Relaxed structures: P63/mmc Nb2GaC(0001) on P42/mnm MgSb2O6(101)

12 cells of Nb2GaC(0001) on 2 of MgSb2O6(101), with [1-210] along [010]; the film is strained by −0.8% and −4.4% in the plane and +2.3% along its normal. The learned potential PET-MAD placed the film on the substrate, for up to three pairs of terminations. DFT then relaxed up to 6 Å on each side of the interface, with the rest of the substrate held and the rest of the film rigid, and the same atoms of each slab alone.

The interface (24 C, 24 Ga, 20 Mg, 48 Nb, 120 O and 40 Sb atoms), relaxed in r2SCAN+rVV10:
276
Lattice="9.3006 0 0 0 10.3565 0 0 0 48" pbc="T T F"
O 4.095 0.192 7.029
O 8.745 0.192 7.029
O 1.18 3.692 7.203
O 5.83 3.692 7.203
Mg 0.129 2.051 7.448
Mg 4.78 2.051 7.448
O 3.796 7.852 8.403
O 8.446 7.852 8.403
O 3.298 2.669 8.613
O 7.949 2.669 8.613
Sb 4.558 9.648 8.605
Sb 9.208 9.648 8.605
Sb 2.152 4.391 8.657
Sb 6.802 4.391 8.657
O 1.409 6.168 8.681
O 6.059 6.168 8.681
O 1.102 0.926 8.774
O 5.753 0.926 8.774
O 3.735 5.082 9.668
O 8.385 5.082 9.668
Sb 0.005 6.855 9.887
Sb 4.656 6.855 9.887
O 0.951 8.641 9.991
O 5.601 8.641 9.991
O 3.324 10.294 9.956
O 7.974 10.294 9.956
Sb 2.369 1.656 10.06
Sb 7.019 1.656 10.06
O 1.41 3.399 10.172
O 6.06 3.399 10.172
O 3.261 7.42 11.239
O 7.911 7.42 11.239
O 3.73 2.294 11.315
O 8.38 2.294 11.315
Mg 4.631 4.126 11.385
Mg 9.282 4.126 11.385
O 0.916 5.941 11.438
O 5.566 5.941 11.438
Mg 2.32 9.244 11.382
Mg 6.97 9.244 11.382
O 1.411 0.73 11.52
O 6.062 0.73 11.52
O 3.204 4.743 12.656
O 7.854 4.743 12.656
O 3.759 9.914 12.674
O 8.409 9.914 12.674
Sb 0 1.343 12.764
Sb 4.65 1.343 12.764
Sb 2.325 6.522 12.764
Sb 6.975 6.522 12.764
O 0.921 3.089 12.917
O 5.571 3.089 12.917
O 1.404 8.267 12.917
O 6.055 8.267 12.917
O 3.246 2.005 14.003
O 7.896 2.005 14.003
O 3.729 7.184 14.003
O 8.38 7.184 14.003
Sb 2.325 3.751 14.156
Sb 6.975 3.751 14.156
Sb 0 8.929 14.156
Sb 4.65 8.929 14.156
O 0.888 0.357 14.254
O 5.539 0.357 14.254
O 1.437 5.535 14.254
O 6.087 5.535 14.254
O 3.729 4.35 15.427
O 8.38 4.35 15.427
O 3.246 9.528 15.427
O 7.896 9.528 15.427
Mg 2.325 1.002 15.538
Mg 6.975 1.002 15.538
Mg 0 6.18 15.538
Mg 4.65 6.18 15.538
O 1.404 2.832 15.649
O 6.055 2.832 15.649
O 0.921 8.011 15.649
O 5.571 8.011 15.649
O 3.762 1.647 16.822
O 8.412 1.647 16.822
O 3.213 6.825 16.822
O 7.864 6.825 16.822
Sb 0 3.431 16.919
Sb 4.65 3.431 16.919
Sb 2.325 8.61 16.919
Sb 6.975 8.61 16.919
O 1.404 -0.001 17.072
O 6.055 -0.001 17.072
O 0.921 5.177 17.072
O 5.571 5.177 17.072
O 3.246 4.093 18.158
O 7.896 4.093 18.158
O 3.729 9.271 18.158
O 8.38 9.271 18.158
Sb 0 0.661 18.311
Sb 4.65 0.661 18.311
Sb 2.325 5.839 18.311
Sb 6.975 5.839 18.311
O 0.888 2.445 18.409
O 5.539 2.445 18.409
O 1.437 7.623 18.409
O 6.087 7.623 18.409
O 3.246 1.26 19.582
O 7.896 1.26 19.582
O 3.729 6.438 19.582
O 8.38 6.438 19.582
Mg 2.325 3.09 19.693
Mg 6.975 3.09 19.693
Mg 0 8.268 19.693
Mg 4.65 8.268 19.693
O 1.404 4.92 19.804
O 6.055 4.92 19.804
O 0.921 10.098 19.804
O 5.571 10.098 19.804
O 3.762 3.735 20.977
O 8.412 3.735 20.977
O 3.213 8.914 20.977
O 7.864 8.914 20.977
Sb 2.325 0.341 21.074
Sb 6.975 0.341 21.074
Sb 0 5.519 21.074
Sb 4.65 5.519 21.074
O 1.404 2.087 21.228
O 6.055 2.087 21.228
O 0.921 7.265 21.228
O 5.571 7.265 21.228
O 3.734 0.999 22.332
O 8.391 1.004 22.267
O 3.22 6.173 22.269
O 7.869 6.181 22.257
Sb 0.008 2.744 22.441
Sb 4.635 2.748 22.495
Sb 2.341 7.927 22.479
Sb 6.97 7.935 22.461
O 0.875 4.537 22.565
O 5.511 4.537 22.588
O 1.457 9.715 22.576
O 6.085 9.723 22.581
O 8.436 8.503 23.626
O 3.179 3.299 23.749
O 7.902 3.353 23.692
Mg 7.023 5.156 23.75
O 3.762 8.489 23.727
Mg 2.37 5.139 23.782
Mg 9.264 10.351 23.791
Mg 4.614 10.349 23.892
O 0.864 1.845 23.952
O 1.458 7.024 24.042
O 6.096 7.008 24.004
O 5.517 1.941 24.09
O 7.64 0.595 24.933
O 3.767 5.827 25.081
O 8.383 5.841 25.071
O 3.092 0.457 25.19
Sb 7.121 2.454 25.235
Sb 9.227 7.557 25.194
Sb 2.243 2.432 25.308
Sb 4.648 7.525 25.265
O 0.708 9.381 25.422
O 5.39 9.383 25.501
O 6.333 4.291 25.568
O 1.439 4.486 25.576
O 7.615 8.098 26.163
O 8.733 2.541 26.399
Mg 2.353 6.133 26.398
O 3.107 8.033 26.424
Mg 7.031 6.082 26.456
Sb 6.993 9.888 26.517
Sb 2.25 9.757 26.583
Sb 4.717 3.745 26.81
O 6.046 2.133 26.928
O 5.338 6.808 26.991
O 0.656 6.962 26.961
Sb 0.042 4.303 27.081
O 2.861 5.646 28.197
O 4.206 1.166 28.289
O 1.285 1.336 28.327
O 7.516 6.505 28.311
O 5.804 9.081 28.296
O 9.029 9.132 28.308
Nb 5.86 7.277 29.235
Nb 9.161 7.285 29.214
Nb 5.908 2.156 29.263
Nb 9.057 2.166 29.376
Nb 4.344 4.729 29.444
Nb 7.514 4.731 29.444
Nb 1.311 9.868 29.415
Nb 7.487 9.913 29.443
Nb 2.825 2.123 29.455
Nb 1.364 4.758 29.451
Nb 2.846 7.273 29.479
Nb 4.352 9.9 29.507
C 5.891 0.435 30.65
C 9.058 0.424 30.648
C 5.948 5.553 30.63
C 9.042 5.56 30.643
C 7.489 8.137 30.579
C 2.818 0.439 30.726
C 1.229 2.999 30.682
C 4.439 2.991 30.667
C 7.461 2.972 30.667
C 1.297 8.142 30.687
C 4.381 8.129 30.692
C 2.853 5.599 30.796
Nb 1.261 1.243 31.918
Nb 7.469 1.246 31.886
Nb 4.387 1.258 31.926
Nb 5.944 3.83 31.911
Nb 9.018 3.842 31.918
Nb 1.256 6.436 31.941
Nb 7.482 6.457 31.871
Nb 2.829 9.025 31.944
Nb 5.941 9.005 31.895
Nb 9.019 9.008 31.878
Nb 2.842 3.82 31.952
Nb 4.438 6.432 31.951
Ga 2.83 2.093 34.136
Ga 5.93 2.093 34.136
Ga 9.03 2.093 34.136
Ga 1.28 4.682 34.136
Ga 4.38 4.682 34.136
Ga 7.48 4.682 34.136
Ga 2.83 7.271 34.136
Ga 5.93 7.271 34.136
Ga 9.03 7.271 34.136
Ga 1.28 9.86 34.136
Ga 4.38 9.86 34.136
Ga 7.48 9.86 34.136
Nb 1.282 1.244 36.334
Nb 4.382 1.244 36.334
Nb 7.482 1.244 36.334
Nb 2.832 3.833 36.334
Nb 5.932 3.833 36.334
Nb 9.032 3.833 36.334
Nb 1.282 6.422 36.334
Nb 4.382 6.422 36.334
Nb 7.482 6.422 36.334
Nb 2.832 9.011 36.334
Nb 5.932 9.011 36.334
Nb 9.032 9.011 36.334
C 2.83 0.391 37.606
C 5.93 0.391 37.606
C 9.031 0.391 37.606
C 1.28 2.98 37.606
C 4.38 2.98 37.606
C 7.481 2.98 37.606
C 2.83 5.569 37.606
C 5.93 5.569 37.606
C 9.031 5.569 37.606
C 1.28 8.158 37.606
C 4.38 8.158 37.606
C 7.481 8.158 37.606
Nb 2.832 2.128 38.859
Nb 5.933 2.128 38.859
Nb 9.033 2.128 38.859
Nb 1.282 4.718 38.859
Nb 4.382 4.718 38.859
Nb 7.483 4.718 38.859
Nb 2.832 7.307 38.859
Nb 5.933 7.307 38.859
Nb 9.033 7.307 38.859
Nb 1.282 9.896 38.859
Nb 4.382 9.896 38.859
Nb 7.483 9.896 38.859
Ga 1.285 1.276 41.025
Ga 4.385 1.276 41.025
Ga 7.485 1.276 41.025
Ga 2.835 3.865 41.025
Ga 5.935 3.865 41.025
Ga 9.036 3.865 41.025
Ga 1.285 6.454 41.025
Ga 4.385 6.454 41.025
Ga 7.485 6.454 41.025
Ga 2.835 9.043 41.025
Ga 5.935 9.043 41.025
Ga 9.036 9.043 41.025

The strained slab of P63/mmc Nb2GaC(0001) alone (24 C, 24 Ga and 48 Nb atoms), relaxed in r2SCAN+rVV10:
96
Lattice="9.3006 0 0 0 10.3565 0 0 0 25.6" pbc="T T F"
Nb 2.737 2.175 6.983
Nb 5.838 2.175 6.983
Nb 8.938 2.175 6.983
Nb 1.187 4.764 6.983
Nb 4.287 4.764 6.983
Nb 7.388 4.764 6.983
Nb 2.737 7.353 6.983
Nb 5.838 7.353 6.983
Nb 8.938 7.353 6.983
Nb 1.187 9.942 6.983
Nb 4.287 9.942 6.983
Nb 7.388 9.942 6.983
C 2.737 0.421 8.197
C 5.838 0.421 8.197
C 8.938 0.421 8.197
C 1.187 3.01 8.197
C 4.287 3.01 8.197
C 7.388 3.01 8.197
C 2.737 5.599 8.197
C 5.838 5.599 8.197
C 8.938 5.599 8.197
C 1.187 8.188 8.197
C 4.287 8.188 8.197
C 7.388 8.188 8.197
Nb 1.187 1.259 9.477
Nb 4.287 1.259 9.477
Nb 7.388 1.259 9.477
Nb 2.737 3.848 9.477
Nb 5.838 3.848 9.477
Nb 8.938 3.848 9.477
Nb 1.187 6.437 9.477
Nb 4.287 6.437 9.477
Nb 7.388 6.437 9.477
Nb 2.737 9.026 9.477
Nb 5.838 9.026 9.477
Nb 8.938 9.026 9.477
Ga 2.737 2.106 11.695
Ga 5.837 2.106 11.695
Ga 8.937 2.106 11.695
Ga 1.187 4.695 11.695
Ga 4.287 4.695 11.695
Ga 7.387 4.695 11.695
Ga 2.737 7.284 11.695
Ga 5.837 7.284 11.695
Ga 8.937 7.284 11.695
Ga 1.187 9.873 11.695
Ga 4.287 9.873 11.695
Ga 7.387 9.873 11.695
Nb 1.189 1.257 13.893
Nb 4.289 1.257 13.893
Nb 7.389 1.257 13.893
Nb 2.739 3.846 13.893
Nb 5.839 3.846 13.893
Nb 8.939 3.846 13.893
Nb 1.189 6.435 13.893
Nb 4.289 6.435 13.893
Nb 7.389 6.435 13.893
Nb 2.739 9.024 13.893
Nb 5.839 9.024 13.893
Nb 8.939 9.024 13.893
C 2.737 0.404 15.164
C 5.837 0.404 15.164
C 8.938 0.404 15.164
C 1.187 2.993 15.164
C 4.287 2.993 15.164
C 7.388 2.993 15.164
C 2.737 5.582 15.164
C 5.837 5.582 15.164
C 8.938 5.582 15.164
C 1.187 8.171 15.164
C 4.287 8.171 15.164
C 7.388 8.171 15.164
Nb 2.739 2.142 16.417
Nb 5.84 2.142 16.417
Nb 8.94 2.142 16.417
Nb 1.189 4.731 16.417
Nb 4.289 4.731 16.417
Nb 7.39 4.731 16.417
Nb 2.739 7.32 16.417
Nb 5.84 7.32 16.417
Nb 8.94 7.32 16.417
Nb 1.189 9.909 16.417
Nb 4.289 9.909 16.417
Nb 7.39 9.909 16.417
Ga 1.192 1.289 18.584
Ga 4.292 1.289 18.584
Ga 7.392 1.289 18.584
Ga 2.742 3.878 18.584
Ga 5.842 3.878 18.584
Ga 8.943 3.878 18.584
Ga 1.192 6.467 18.584
Ga 4.292 6.467 18.584
Ga 7.392 6.467 18.584
Ga 2.742 9.057 18.584
Ga 5.842 9.057 18.584
Ga 8.943 9.057 18.584
